Relaxed structures: Pnnm NiSb2(110) on P-4m2 AlGaAs2(112) [zincblende (110)]

3 cells of NiSb2(110) on 2 of AlGaAs2(112), with [1-10] along [11-1]; the film is strained by −1.7% and −2.1% in the plane and +1.4% along its normal. The learned potential PET-MAD placed the film on the substrate, for up to three pairs of terminations. DFT then relaxed up to 6 Å on each side of the interface, with the rest of the substrate held and the rest of the film rigid, and the same atoms of each slab alone.

The interface (22 Al, 44 As, 22 Ga, 18 Ni and 36 Sb atoms), relaxed in r2SCAN+rVV10:
142
Lattice="0 8.0066 0 -11.3021 0 0 0 0 46.08" pbc="T T F"
As -7.258 1.961 6.559
As -1.607 1.961 6.559
As -7.23 5.956 6.568
As -1.579 5.956 6.568
Ga -6.07 3.949 7.244
Ga -0.419 3.949 7.244
Al -6.07 7.971 7.233
Al -0.419 7.971 7.233
Ga -8.463 1.949 8.717
Ga -2.812 1.949 8.717
Al -8.463 5.964 8.692
Al -2.811 5.964 8.692
As -9.878 3.96 8.817
As -4.227 3.96 8.817
As -9.885 7.957 8.803
As -4.234 7.957 8.803
As -7.082 1.963 10.784
As -1.431 1.963 10.784
Al -5.661 3.962 10.813
Al -0.01 3.962 10.813
As -7.097 5.951 10.765
As -1.446 5.951 10.765
Ga -5.672 7.954 10.811
Ga -0.021 7.954 10.811
Al -8.477 1.95 12.793
Al -2.825 1.95 12.793
As -9.889 3.95 12.791
As -4.238 3.95 12.791
Ga -8.477 5.953 12.793
Ga -2.825 5.953 12.793
As -9.889 7.957 12.795
As -4.238 7.957 12.795
As -7.064 1.955 14.793
As -1.413 1.955 14.793
Ga -5.651 3.959 14.795
Ga 0 3.959 14.795
As -7.064 5.963 14.797
As -1.413 5.963 14.797
Al -5.651 7.962 14.795
Al 0 7.962 14.795
Ga -8.477 1.965 16.796
Ga -2.825 1.965 16.796
As -9.889 3.969 16.799
As -4.238 3.969 16.799
Al -8.477 5.968 16.796
Al -2.825 5.968 16.796
As -9.889 7.968 16.794
As -4.238 7.968 16.794
As -7.064 1.974 18.8
As -1.413 1.974 18.8
Al -5.651 3.974 18.798
Al 0 3.974 18.798
As -7.064 5.973 18.796
As -1.413 5.973 18.796
Ga -5.651 7.977 18.798
Ga 0 7.977 18.798
Al -8.477 1.98 20.8
Al -2.825 1.98 20.8
As -9.889 3.979 20.797
As -4.238 3.979 20.797
Ga -8.477 5.983 20.8
Ga -2.825 5.983 20.8
As -9.889 7.987 20.802
As -4.238 7.987 20.802
Al -0.119 7.982 22.712
Al -5.635 0.01 22.802
As -7.011 2.011 22.767
Ga -0.021 3.976 22.823
As -6.962 5.955 22.751
As -1.509 5.952 22.834
As -1.484 2.007 22.875
Ga -5.563 3.953 22.861
As -9.706 7.968 24.393
Al -8.456 5.902 24.643
Ga -8.437 1.979 24.73
As -4.276 0.068 24.845
As -9.87 3.944 24.823
Al -3.042 5.979 24.805
Ga -2.765 2.01 25.027
As -4.39 3.932 25.081
As -1.175 6.024 26.302
Ga -11.017 8.004 26.353
Ga -5.736 0.144 26.788
As -7.217 6.103 26.783
As -1.125 1.903 26.923
As -7.481 1.824 26.983
Al -6.088 3.83 27.007
Al -11.125 4.068 26.975
Sb -9.29 6.96 28.219
Sb -4.773 6.645 28.838
Sb -1.334 6.633 28.804
Ni -8.659 1.222 29.049
Ni -6.721 5.091 29.052
Ni -1.245 1.091 29.179
Ni -10.626 5.068 29.2
Ni -4.956 0.975 29.297
Sb -4.881 3.396 29.52
Ni -3.065 5.039 29.466
Sb -8.675 3.623 29.625
Sb -1.188 3.487 29.729
Sb -6.887 0.892 30.827
Sb -10.56 0.951 30.753
Sb -3.054 0.899 30.88
Sb -6.859 6.11 31.418
Sb -10.565 6.168 31.504
Sb -3.07 6.163 31.65
Sb -8.693 3.512 32.548
Sb -4.988 3.492 32.524
Sb -1.166 3.515 32.617
Ni -10.583 1.932 33.144
Ni -6.842 1.921 33.177
Ni -3.072 1.953 33.175
Ni -8.707 5.929 33.187
Ni -5.004 5.923 33.184
Ni -1.148 5.941 33.214
Sb -8.719 0.36 33.762
Sb -4.952 0.36 33.762
Sb -1.184 0.36 33.762
Sb -10.602 5.704 34.883
Sb -6.835 5.704 34.883
Sb -3.067 5.704 34.883
Sb -10.601 2.96 35.533
Sb -6.834 2.96 35.533
Sb -3.066 2.96 35.533
Sb -8.721 0.237 36.675
Sb -4.953 0.237 36.675
Sb -1.186 0.237 36.675
Ni -8.717 2.674 37.175
Ni -4.95 2.674 37.175
Ni -1.183 2.674 37.175
Ni -10.605 6.666 37.156
Ni -6.838 6.666 37.156
Ni -3.071 6.666 37.156
Sb -8.722 5.142 38.043
Sb -4.955 5.142 38.043
Sb -1.188 5.142 38.043
Sb -10.601 2.375 38.902
Sb -6.833 2.375 38.902
Sb -3.066 2.375 38.902
Sb -10.607 7.444 39.539
Sb -6.84 7.444 39.539
Sb -3.072 7.444 39.539

The strained slab of Pnnm NiSb2(110) alone (18 Ni and 36 Sb atoms), relaxed in r2SCAN+rVV10:
54
Lattice="0 8.0066 0 -11.3021 0 0 0 0 24" pbc="T T F"
Sb -8.724 6.586 6.509
Sb -4.956 6.586 6.509
Sb -1.189 6.586 6.509
Ni -10.607 5.066 7.212
Ni -6.84 5.066 7.212
Ni -3.073 5.066 7.212
Ni -8.724 0.933 7.274
Ni -4.956 0.933 7.274
Ni -1.189 0.933 7.274
Sb -8.724 3.4 7.469
Sb -4.956 3.4 7.469
Sb -1.189 3.4 7.469
Sb -10.607 0.847 8.821
Sb -6.84 0.847 8.821
Sb -3.072 0.847 8.821
Sb -10.607 6.087 9.436
Sb -6.84 6.087 9.436
Sb -3.072 6.087 9.437
Sb -8.723 3.461 10.402
Sb -4.956 3.461 10.401
Sb -1.188 3.461 10.401
Ni -10.607 1.905 11.127
Ni -6.84 1.905 11.127
Ni -3.072 1.905 11.127
Ni -8.723 5.887 11.125
Ni -4.956 5.887 11.125
Ni -1.188 5.887 11.125
Sb -8.723 0.321 11.706
Sb -4.956 0.321 11.706
Sb -1.189 0.321 11.706
Sb -10.607 5.665 12.827
Sb -6.839 5.665 12.827
Sb -3.072 5.665 12.827
Sb -10.605 2.921 13.477
Sb -6.838 2.921 13.477
Sb -3.071 2.921 13.477
Sb -8.725 0.198 14.618
Sb -4.958 0.198 14.618
Sb -1.19 0.198 14.618
Ni -8.722 2.636 15.118
Ni -4.954 2.636 15.118
Ni -1.187 2.636 15.118
Ni -10.61 6.627 15.099
Ni -6.842 6.627 15.099
Ni -3.075 6.627 15.099
Sb -8.726 5.104 15.987
Sb -4.959 5.104 15.987
Sb -1.192 5.104 15.987
Sb -10.605 2.336 16.846
Sb -6.838 2.336 16.846
Sb -3.07 2.336 16.846
Sb -10.611 7.406 17.483
Sb -6.844 7.406 17.483
Sb -3.076 7.406 17.483

The interface (22 Al, 44 As, 22 Ga, 18 Ni and 36 Sb atoms), relaxed in r2SCAN+rVV10:
142
Lattice="0 8.0066 0 -11.3021 0 0 0 0 46.08" pbc="T T F"
As -7.258 1.961 6.577
As -1.607 1.961 6.577
As -7.23 5.956 6.586
As -1.579 5.956 6.586
Ga -6.07 3.949 7.262
Ga -0.419 3.949 7.262
Al -6.07 7.971 7.251
Al -0.419 7.971 7.251
Ga -8.463 1.949 8.735
Ga -2.812 1.949 8.735
Al -8.463 5.964 8.71
Al -2.811 5.964 8.71
As -9.878 3.96 8.835
As -4.227 3.96 8.835
As -9.885 7.957 8.821
As -4.234 7.957 8.821
As -7.082 1.963 10.803
As -1.431 1.963 10.803
Al -5.661 3.962 10.831
Al -0.01 3.962 10.831
As -7.097 5.951 10.783
As -1.446 5.951 10.783
Ga -5.672 7.954 10.829
Ga -0.021 7.954 10.829
Al -8.477 1.95 12.811
Al -2.825 1.95 12.811
As -9.889 3.95 12.809
As -4.238 3.95 12.809
Ga -8.477 5.953 12.811
Ga -2.825 5.953 12.811
As -9.889 7.957 12.813
As -4.238 7.957 12.813
As -7.064 1.955 14.811
As -1.413 1.955 14.811
Ga -5.651 3.959 14.813
Ga 0 3.959 14.813
As -7.064 5.963 14.815
As -1.413 5.963 14.815
Al -5.651 7.962 14.813
Al 0 7.962 14.813
Ga -8.477 1.965 16.814
Ga -2.825 1.965 16.814
As -9.889 3.969 16.817
As -4.238 3.969 16.817
Al -8.477 5.968 16.814
Al -2.825 5.968 16.814
As -9.889 7.968 16.812
As -4.238 7.968 16.812
As -7.064 1.974 18.818
As -1.413 1.974 18.818
Al -5.651 3.974 18.816
Al 0 3.974 18.816
As -7.064 5.973 18.814
As -1.413 5.973 18.814
Ga -5.651 7.977 18.816
Ga 0 7.977 18.816
Al -8.477 1.98 20.818
Al -2.825 1.98 20.818
As -9.889 3.979 20.816
As -4.238 3.979 20.816
Ga -8.477 5.983 20.818
Ga -2.825 5.983 20.818
As -9.889 7.987 20.82
As -4.238 7.987 20.82
As -6.963 1.935 22.741
As -1.459 1.947 22.827
Ga -0.097 3.987 22.754
As -6.993 5.986 22.762
Al -0.018 7.966 22.842
Ga -5.61 3.974 22.851
As -1.48 5.999 22.866
Al -5.554 7.944 22.889
Ga -8.504 1.952 24.588
As -9.789 3.995 24.552
Al -8.456 6.011 24.68
Ga -2.937 1.883 24.811
As -9.875 7.968 24.832
As -4.233 3.961 24.921
Al -2.84 5.982 24.936
As -4.365 7.922 25.069
As -1.119 1.821 26.464
Al -10.995 3.783 26.596
As -7.3 2.087 26.659
As -1.074 5.859 26.734
As -7.197 5.969 26.75
Al -5.735 4.005 26.878
Ga -10.996 7.895 27.102
Ga -5.904 0.029 27.27
Sb -9.103 2.821 28.451
Sb -4.607 2.11 28.601
Sb -1.838 2.62 28.798
Sb -8.63 5.595 29.06
Sb -4.956 5.69 29.239
Sb -1.333 5.379 29.323
Sb -10.672 0.078 29.923
Sb -6.889 0.113 30.115
Sb -3.172 0.059 30.459
Ni -8.855 1.698 30.762
Ni -1.225 1.625 30.948
Ni -10.681 5.682 30.854
Ni -6.894 5.674 30.893
Ni -5.065 1.664 31.021
Ni -3.148 5.635 31.007
Sb -6.956 3.244 31.468
Sb -10.699 3.267 31.513
Sb -3.196 3.223 31.59
Sb -8.807 5.933 32.571
Sb -5.073 5.888 32.629
Sb -1.227 5.908 32.657
Sb -8.814 0.7 33.153
Sb -1.248 0.653 33.24
Sb -5.046 0.64 33.261
Sb -10.687 3.352 34.368
Sb -6.92 3.352 34.368
Sb -3.152 3.352 34.368
Ni -10.687 0.918 34.938
Ni -6.92 0.918 34.938
Ni -3.152 0.918 34.938
Ni -8.804 4.943 34.969
Ni -5.036 4.943 34.969
Ni -1.269 4.943 34.969
Sb -10.687 6.513 35.686
Sb -6.92 6.513 35.686
Sb -3.152 6.513 35.686
Sb -8.802 1.169 36.635
Sb -5.035 1.169 36.635
Sb -1.268 1.169 36.635
Sb -8.801 3.921 37.29
Sb -5.034 3.921 37.29
Sb -1.267 3.921 37.29
Sb -10.689 6.564 38.599
Sb -6.922 6.564 38.599
Sb -3.154 6.564 38.599
Ni -10.686 4.081 38.812
Ni -6.918 4.081 38.812
Ni -3.151 4.081 38.812
Ni -8.805 0.206 38.89
Ni -5.038 0.206 38.89
Ni -1.271 0.206 38.89
Sb -10.688 1.732 39.561
Sb -6.921 1.732 39.561
Sb -3.154 1.732 39.561

The strained slab of Pnnm NiSb2(110) alone (18 Ni and 36 Sb atoms), relaxed in r2SCAN+rVV10:
54
Lattice="0 8.0066 0 -11.3021 0 0 0 0 25.6" pbc="T T F"
Sb -8.782 1.128 7.21
Sb -4.609 2.579 7.372
Sb -1.65 2.58 7.372
Sb -4.958 5.469 7.989
Sb -1.302 5.469 7.989
Sb -8.781 4.335 8.356
Sb -3.13 0.004 8.925
Sb -10.631 0.021 9.039
Sb -6.931 0.02 9.037
Ni -5.012 1.584 9.703
Ni -1.248 1.584 9.703
Ni -8.781 1.786 9.766
Ni -10.665 5.603 9.751
Ni -6.897 5.602 9.75
Ni -3.13 5.62 9.812
Sb -3.13 3.168 10.225
Sb -10.79 3.209 10.334
Sb -6.772 3.209 10.334
Sb -8.781 5.912 11.441
Sb -5.013 5.881 11.46
Sb -1.247 5.88 11.459
Sb -5.004 0.628 12.035
Sb -1.255 0.627 12.035
Sb -8.78 0.668 12.013
Sb -10.664 3.317 13.185
Sb -6.897 3.317 13.185
Sb -3.129 3.317 13.185
Ni -10.664 0.884 13.755
Ni -6.897 0.884 13.755
Ni -3.13 0.884 13.755
Ni -8.781 4.909 13.786
Ni -5.013 4.909 13.786
Ni -1.246 4.909 13.786
Sb -10.664 6.479 14.504
Sb -6.897 6.479 14.504
Sb -3.13 6.479 14.504
Sb -8.779 1.135 15.453
Sb -5.012 1.135 15.453
Sb -1.245 1.135 15.453
Sb -8.778 3.887 16.107
Sb -5.011 3.887 16.107
Sb -1.244 3.887 16.107
Sb -10.666 6.53 17.417
Sb -6.899 6.53 17.417
Sb -3.131 6.53 17.417
Ni -10.663 4.047 17.629
Ni -6.896 4.047 17.629
Ni -3.128 4.047 17.629
Ni -8.782 0.171 17.707
Ni -5.015 0.171 17.707
Ni -1.248 0.171 17.707
Sb -10.666 1.697 18.379
Sb -6.898 1.697 18.379
Sb -3.131 1.697 18.379

The interface (22 Al, 44 As, 22 Ga, 18 Ni and 36 Sb atoms), relaxed in r2SCAN+rVV10:
142
Lattice="0 8.0066 0 -11.3021 0 0 0 0 48" pbc="T T F"
As -7.258 1.961 7.277
As -1.607 1.961 7.277
As -7.23 5.956 7.286
As -1.579 5.956 7.286
Ga -6.07 3.949 7.962
Ga -0.419 3.949 7.962
Al -6.07 7.971 7.951
Al -0.419 7.971 7.951
Ga -8.463 1.949 9.435
Ga -2.812 1.949 9.435
Al -8.463 5.964 9.41
Al -2.811 5.964 9.41
As -9.878 3.96 9.535
As -4.227 3.96 9.535
As -9.885 7.957 9.521
As -4.234 7.957 9.521
As -7.082 1.963 11.503
As -1.431 1.963 11.503
Al -5.661 3.962 11.531
Al -0.01 3.962 11.531
As -7.097 5.951 11.483
As -1.446 5.951 11.483
Ga -5.672 7.954 11.529
Ga -0.021 7.954 11.529
Al -8.477 1.95 13.511
Al -2.825 1.95 13.511
As -9.889 3.95 13.509
As -4.238 3.95 13.509
Ga -8.477 5.953 13.511
Ga -2.825 5.953 13.511
As -9.889 7.957 13.514
As -4.238 7.957 13.514
As -7.064 1.955 15.511
As -1.413 1.955 15.511
Ga -5.651 3.959 15.513
Ga 0 3.959 15.513
As -7.064 5.963 15.515
As -1.413 5.963 15.515
Al -5.651 7.962 15.513
Al 0 7.962 15.513
Ga -8.477 1.965 17.515
Ga -2.825 1.965 17.515
As -9.889 3.969 17.517
As -4.238 3.969 17.517
Al -8.477 5.968 17.515
Al -2.825 5.968 17.515
As -9.889 7.968 17.513
As -4.238 7.968 17.513
As -7.064 1.974 19.518
As -1.413 1.974 19.518
Al -5.651 3.974 19.516
Al 0 3.974 19.516
As -7.064 5.973 19.514
As -1.413 5.973 19.514
Ga -5.651 7.977 19.516
Ga 0 7.977 19.516
Al -8.477 1.98 21.518
Al -2.825 1.98 21.518
As -9.889 3.979 21.516
As -4.238 3.979 21.516
Ga -8.477 5.983 21.518
Ga -2.825 5.983 21.518
As -9.889 7.987 21.52
As -4.238 7.987 21.52
As -7.063 1.973 23.501
As -1.406 2.017 23.533
Ga -11.263 3.996 23.534
Ga -5.677 3.998 23.53
As -7.077 6.009 23.54
As -1.403 5.958 23.497
Al -5.642 7.986 23.502
Al -0.03 7.984 23.503
Ga -8.56 1.963 25.437
As -4.049 7.98 25.362
Ga -2.846 2.113 25.536
Al -2.76 5.894 25.523
As -9.939 7.971 25.521
As -9.841 4.028 25.552
As -4.359 4.029 25.606
Al -8.423 6.031 25.601
Ga -5.522 7.879 27.224
Ga -0.419 7.952 27.185
As -6.998 1.881 27.301
As -1.514 2.144 27.603
Al -11.196 4.009 27.601
Al -5.837 4.026 27.643
As -1.579 5.857 27.631
As -7.15 6.125 27.714
Sb -7.753 0.613 29.506
Sb -3.971 7.85 29.611
Sb -0.134 7.79 29.867
Sb -9.7 3.45 29.997
Sb -2.051 3.261 30.322
Sb -5.697 3.378 30.267
Ni -7.718 4.837 30.993
Ni -5.821 0.942 31.082
Ni -9.619 1.032 31.104
Ni -3.888 4.959 31.072
Ni -0.2 5.005 31.057
Ni -2.083 0.863 31.159
Sb -5.896 6.473 31.509
Sb -9.455 6.487 31.592
Sb -2.086 6.467 31.79
Sb -7.712 1.202 32.791
Sb -3.975 1.188 32.793
Sb -0.171 1.255 32.797
Sb -7.705 3.972 33.37
Sb -3.925 3.955 33.379
Sb -0.187 4.01 33.366
Sb -9.59 6.601 34.509
Sb -5.828 6.594 34.483
Sb -2.05 6.597 34.634
Ni -7.707 0.164 35.094
Ni -3.939 0.164 35.094
Ni -0.172 0.164 35.094
Ni -9.59 4.168 35.094
Ni -5.822 4.168 35.094
Ni -2.055 4.168 35.094
Sb -9.59 1.74 35.774
Sb -5.822 1.74 35.774
Sb -2.055 1.74 35.774
Sb -7.707 4.395 36.791
Sb -3.939 4.395 36.791
Sb -0.172 4.395 36.791
Sb -7.703 7.14 37.405
Sb -3.936 7.14 37.405
Sb -0.168 7.14 37.405
Sb -9.591 1.788 38.694
Sb -5.823 1.788 38.694
Sb -2.056 1.788 38.694
Ni -7.706 3.397 39.02
Ni -3.939 3.397 39.02
Ni -0.172 3.397 39.02
Ni -9.588 7.327 39.038
Ni -5.821 7.327 39.038
Ni -2.053 7.327 39.038
Sb -9.589 4.921 39.986
Sb -5.822 4.921 39.986
Sb -2.054 4.921 39.986
Sb -7.706 7.206 40.756
Sb -3.938 7.206 40.756
Sb -0.171 7.206 40.756

The strained slab of Pnnm NiSb2(110) alone (18 Ni and 36 Sb atoms), relaxed in r2SCAN+rVV10:
54
Lattice="0 8.0066 0 -11.3021 0 0 0 0 25.6" pbc="T T F"
Sb -7.708 1.173 7.187
Sb -3.92 1.172 7.187
Sb -0.163 7.864 7.447
Sb -5.813 3.484 7.843
Sb -9.559 3.542 8.115
Sb -2.068 3.542 8.114
Ni -0.163 5.229 8.779
Ni -9.599 1.099 8.888
Ni -5.814 1.119 8.893
Ni -2.029 1.099 8.888
Ni -7.646 5.014 8.869
Ni -3.982 5.015 8.87
Sb -5.814 6.682 9.202
Sb -9.424 6.671 9.297
Sb -2.203 6.671 9.297
Sb -7.707 1.258 10.533
Sb -3.921 1.258 10.533
Sb -0.163 1.35 10.534
Sb -7.696 4.021 11.11
Sb -3.93 4.021 11.11
Sb -0.162 4.124 11.069
Sb -9.579 6.664 12.218
Sb -5.814 6.67 12.165
Sb -2.048 6.664 12.218
Ni -7.697 0.226 12.819
Ni -3.93 0.226 12.819
Ni -0.163 0.226 12.819
Ni -9.581 4.23 12.819
Ni -5.813 4.23 12.819
Ni -2.046 4.23 12.819
Sb -9.58 1.802 13.499
Sb -5.813 1.802 13.499
Sb -2.046 1.802 13.499
Sb -7.697 4.457 14.516
Sb -3.93 4.457 14.516
Sb -0.163 4.457 14.516
Sb -7.694 7.203 15.129
Sb -3.926 7.203 15.129
Sb -0.159 7.203 15.129
Sb -9.581 1.85 16.419
Sb -5.814 1.85 16.419
Sb -2.047 1.85 16.419
Ni -7.697 3.459 16.745
Ni -3.929 3.459 16.745
Ni -0.162 3.459 16.745
Ni -9.578 7.389 16.763
Ni -5.811 7.389 16.763
Ni -2.044 7.389 16.763
Sb -9.58 4.983 17.711
Sb -5.812 4.983 17.711
Sb -2.045 4.983 17.711
Sb -7.696 7.269 18.481
Sb -3.929 7.269 18.481
Sb -0.162 7.269 18.481
